Relaxed crystal structures

AgBiHgI6 (P312), relaxed in r2SCAN+rVV10:
{"group": "P312", "cell": {"a": 7.468, "c": 6.93}, "sites": [["Ag", "1a", 0, 0, 0], ["Hg", "1c", "1/3", "2/3", 0], ["Bi", "1e", "2/3", "1/3", 0], ["I", "6l", 0.329, 0.9945, 0.256]]}

AgBiHgI6 (R3), relaxed in r2SCAN+rVV10:
{"group": "R3", "cell": {"a": 7.47, "c": 20.718}, "sites": [["Ag", "3a", 0, 0, 0], ["Hg", "3a", 0, 0, 0.3333], ["Bi", "3a", 0, 0, 0.6662], ["I", "9b", 0.3303, 0.9954, 0.0855], ["I", "9b", 0.0066, 0.6714, 0.9142]]}

AgHgSbI6 (R3), relaxed in r2SCAN+rVV10:
{"group": "R3", "cell": {"a": 7.409, "c": 20.674}, "sites": [["Ag", "3a", 0, 0, 0], ["Hg", "3a", 0, 0, 0.334], ["Sb", "3a", 0, 0, 0.6668], ["I", "9b", 0.335, 0.0012, 0.0858], ["I", "9b", 0.0013, 0.6657, 0.9148]]}

AgBiHgBr6 (R3), relaxed in r2SCAN+rVV10:
{"group": "R3", "cell": {"a": 7.075, "c": 18.883}, "sites": [["Ag", "3a", 0, 0, 0], ["Hg", "3a", 0, 0, 0.3331], ["Bi", "3a", 0, 0, 0.6655], ["Br", "9b", 0.3353, 0.9963, 0.0853], ["Br", "9b", 0.0068, 0.6678, 0.9136]]}

AgBiHgI6 (C2), relaxed in r2SCAN+rVV10:
{"group": "C2", "cell": {"a": 7.463, "b": 12.939, "c": 7.354, "beta": 109.5}, "sites": [["Ag", "2a", 0, 0, 0], ["Hg", "2a", 0, 0.3325, 0], ["Bi", "2a", 0, 0.6659, 0], ["I", "4c", 0.7515, -0.0034, 0.2574], ["I", "4c", 0.754, 0.3349, 0.255], ["I", "4c", 0.7461, 0.6669, 0.2559]]}

AgBiHgS3 (Cc), relaxed in r2SCAN+rVV10:
{"group": "Cc", "cell": {"a": 7.09, "b": 11.663, "c": 7.339, "beta": 114.44}, "sites": [["Bi", "4a", 0, 0.0823, 0], ["Hg", "4a", 0.0037, 0.4186, -0.0083], ["Ag", "4a", 0.0029, 0.7467, 0.007], ["S", "4a", 0.7923, 0.1134, 0.2239], ["S", "4a", 0.7792, 0.4403, 0.2676], ["S", "4a", 0.7341, 0.7677, 0.1734]]}
